Relaxed structures: P63mc ZnO(10-10) on Fm-3m LiCl(100)

3 cells of ZnO(10-10) on 4 of LiCl(100), with [0001] along [001]; the film is strained by +4.8% and −2.3% in the plane and −1.9% along its normal. The learned potential PET-MAD placed the film on the substrate, for up to three pairs of terminations. DFT then relaxed up to 6 Å on each side of the interface, with the rest of the substrate held and the rest of the film rigid, and the same atoms of each slab alone.

The interface (32 Cl, 32 Li, 48 O and 48 Zn atoms), relaxed in r2SCAN+rVV10:
160
Lattice="3.5939 3.5939 0 -7.1879 7.1879 0 0 0 53.76" pbc="T T F"
Cl -3.591 3.591 6.566
Cl 0.003 3.591 6.566
Cl -7.185 7.185 6.566
Cl -3.591 7.185 6.566
Li -1.794 1.8 6.742
Li 1.8 1.8 6.742
Li -5.388 5.394 6.742
Li -1.794 5.394 6.742
Li -3.585 3.6 9.107
Li 0.009 3.6 9.107
Li -7.179 7.194 9.107
Li -3.585 7.194 9.107
Cl -1.797 5.388 9.172
Cl 1.797 5.388 9.172
Cl -5.391 8.982 9.172
Cl -1.797 8.982 9.172
Cl 0 0 11.691
Li -1.797 1.797 11.691
Li 1.797 1.797 11.691
Cl -3.594 3.594 11.691
Cl 0 3.594 11.691
Li -5.391 5.391 11.691
Li -1.797 5.391 11.691
Cl -3.594 7.188 11.691
Li 0 0 14.232
Cl -1.797 1.797 14.232
Cl 1.797 1.797 14.232
Li -3.594 3.594 14.232
Li 0 3.594 14.232
Cl -5.391 5.391 14.232
Cl -1.797 5.391 14.232
Li -3.594 7.188 14.232
Cl 0 0 16.774
Li -1.797 1.797 16.774
Li 1.797 1.797 16.774
Cl -3.594 3.594 16.774
Cl 0 3.594 16.774
Li -5.391 5.391 16.774
Li -1.797 5.391 16.774
Cl -3.594 7.188 16.774
Li 0 0 19.315
Cl -1.797 1.797 19.315
Cl 1.797 1.797 19.315
Li -3.594 3.594 19.315
Li 0 3.594 19.315
Cl -5.391 5.391 19.315
Cl -1.797 5.391 19.315
Li -3.594 7.188 19.315
Li 1.793 5.392 21.727
Cl -0.003 3.602 21.816
Li -1.803 8.989 21.753
Cl 0.001 0.005 21.909
Cl -3.588 3.601 21.855
Li -1.789 5.395 21.902
Cl -3.592 7.19 21.876
Li 1.787 1.811 22.036
Li -3.543 3.591 24.214
Li -0.085 0.108 24.279
Cl 1.718 1.887 24.448
Cl -1.713 5.346 24.361
Cl -1.839 1.897 24.916
Cl -5.218 5.272 24.985
Li -0.13 3.685 25.29
Li -3.286 6.819 25.366
O -0.313 4.163 27.152
O -2.774 6.632 27.188
Zn 1.04 5.538 27.264
Zn -1.41 7.997 27.284
O -5.089 9.02 27.51
Zn -3.783 10.334 27.686
O -3.336 3.61 27.924
Zn -1.909 5.023 27.895
O -0.942 1.255 28.112
Zn 0.47 2.646 28.089
Zn -4.29 7.403 28.136
O -5.683 6.001 28.158
O -1.529 5.405 29.857
Zn -0.13 6.808 29.87
O 0.848 3.046 30.021
Zn 2.236 4.442 30.03
O -3.894 7.792 30.055
Zn -2.502 9.18 30.063
O -2.156 2.459 30.789
Zn -0.751 3.861 30.805
O -4.476 4.78 30.794
Zn -3.072 6.181 30.808
O -6.918 7.222 30.791
Zn -5.51 8.629 30.803
O -0.328 4.218 32.705
Zn 1.075 5.617 32.685
O -2.724 6.614 32.705
Zn -1.321 8.013 32.685
O -5.12 9.01 32.705
Zn -3.717 10.409 32.685
O -0.925 1.223 33.538
O -3.321 3.619 33.538
O -5.717 6.015 33.538
Zn 0.476 2.623 33.557
Zn -1.92 5.019 33.557
Zn -4.316 7.415 33.557
Zn 2.273 4.419 35.431
Zn -0.123 6.815 35.431
Zn -2.519 9.211 35.431
O 0.87 3.02 35.452
O -1.526 5.416 35.452
O -3.922 7.812 35.452
O -2.123 2.421 36.285
Zn -0.722 3.821 36.304
O -4.519 4.817 36.285
Zn -3.118 6.217 36.304
O -6.915 7.213 36.285
Zn -5.514 8.613 36.304
O -0.328 4.218 38.198
Zn 1.075 5.617 38.178
O -2.724 6.614 38.198
Zn -1.321 8.013 38.178
O -5.12 9.01 38.198
Zn -3.717 10.409 38.178
O -0.925 1.223 39.031
O -3.321 3.619 39.031
O -5.717 6.015 39.031
Zn 0.476 2.623 39.05
Zn -1.92 5.019 39.05
Zn -4.316 7.415 39.05
O 0.87 3.02 40.945
Zn 2.273 4.419 40.925
O -1.526 5.416 40.945
Zn -0.123 6.815 40.925
O -3.922 7.812 40.945
Zn -2.519 9.211 40.925
O -2.123 2.421 41.778
Zn -0.722 3.821 41.797
O -4.519 4.817 41.778
Zn -3.118 6.217 41.797
O -6.915 7.213 41.778
Zn -5.514 8.613 41.797
O -0.317 4.228 43.684
Zn 1.089 5.634 43.689
O -2.713 6.624 43.684
Zn -1.307 8.03 43.689
O -5.109 9.02 43.684
Zn -3.703 10.426 43.689
O -0.922 1.227 44.514
Zn 0.47 2.619 44.476
O -3.318 3.623 44.514
Zn -1.926 5.015 44.476
O -5.714 6.019 44.514
Zn -4.322 7.411 44.476
O 0.881 3.033 46.41
O -1.515 5.429 46.41
O -3.911 7.825 46.41
Zn 2.279 4.433 46.495
Zn -0.117 6.829 46.495
Zn -2.513 9.225 46.495
Zn -0.823 3.722 46.939
Zn -3.219 6.118 46.939
Zn -5.615 8.514 46.939
O -2.127 2.423 47.198
O -4.523 4.819 47.198
O -6.919 7.215 47.198

The strained slab of P63mc ZnO(10-10) alone (48 O and 48 Zn atoms), relaxed in r2SCAN+rVV10:
96
Lattice="3.5939 3.5939 0 -7.1879 7.1879 0 0 0 33.6" pbc="T T F"
O -0.332 4.221 6.843
O -2.728 6.616 6.843
O -5.123 9.014 6.843
Zn 0.973 5.52 7.102
Zn -1.423 7.915 7.102
Zn -3.818 10.312 7.101
Zn 0.481 2.637 7.546
Zn -1.915 5.033 7.546
Zn -4.311 7.429 7.546
O -0.916 1.236 7.631
O -3.312 3.631 7.632
O -5.708 6.028 7.631
O 0.873 3.024 9.525
O -1.523 5.42 9.526
O -3.918 7.817 9.526
Zn 2.265 4.417 9.565
Zn -0.131 6.813 9.565
Zn -2.527 9.209 9.565
O -2.117 2.432 10.357
Zn -0.71 3.837 10.353
O -4.513 4.827 10.357
Zn -3.106 6.232 10.353
O -6.909 7.224 10.357
Zn -5.502 8.629 10.353
Zn 1.075 5.619 12.244
Zn -1.321 8.015 12.244
Zn -3.717 10.411 12.244
O -0.328 4.22 12.264
O -2.724 6.616 12.264
O -5.12 9.012 12.264
O -0.925 1.225 13.097
Zn 0.476 2.624 13.117
O -3.321 3.621 13.097
Zn -1.92 5.021 13.117
O -5.717 6.017 13.097
Zn -4.316 7.416 13.117
O 0.87 3.022 15.011
Zn 2.273 4.421 14.991
O -1.526 5.418 15.011
Zn -0.123 6.817 14.991
O -3.922 7.814 15.011
Zn -2.519 9.213 14.991
O -2.123 2.423 15.844
O -4.519 4.819 15.844
O -6.915 7.215 15.844
Zn -0.722 3.822 15.863
Zn -3.118 6.218 15.863
Zn -5.514 8.614 15.863
Zn 1.075 5.619 17.737
Zn -1.321 8.015 17.737
Zn -3.717 10.411 17.737
O -0.328 4.22 17.758
O -2.724 6.616 17.758
O -5.12 9.012 17.758
O -0.925 1.225 18.59
Zn 0.476 2.624 18.61
O -3.321 3.621 18.59
Zn -1.92 5.021 18.61
O -5.717 6.017 18.59
Zn -4.316 7.416 18.61
O 0.87 3.022 20.504
Zn 2.273 4.421 20.484
O -1.526 5.418 20.504
Zn -0.123 6.817 20.484
O -3.922 7.814 20.504
Zn -2.519 9.213 20.484
O -2.123 2.423 21.337
O -4.519 4.819 21.337
O -6.915 7.215 21.337
Zn -0.722 3.822 21.356
Zn -3.118 6.218 21.356
Zn -5.514 8.614 21.356
O -0.317 4.23 23.243
Zn 1.089 5.636 23.248
O -2.713 6.626 23.243
Zn -1.307 8.032 23.248
O -5.109 9.022 23.243
Zn -3.703 10.428 23.248
Zn 0.47 2.621 24.035
Zn -1.926 5.017 24.035
Zn -4.322 7.413 24.035
O -0.922 1.229 24.073
O -3.318 3.625 24.073
O -5.714 6.021 24.073
O 0.881 3.034 25.969
O -1.515 5.43 25.969
O -3.911 7.826 25.969
Zn 2.279 4.435 26.054
Zn -0.117 6.831 26.054
Zn -2.513 9.226 26.054
Zn -0.824 3.724 26.499
Zn -3.219 6.12 26.499
Zn -5.615 8.516 26.499
O -2.128 2.425 26.757
O -4.524 4.821 26.757
O -6.919 7.217 26.757
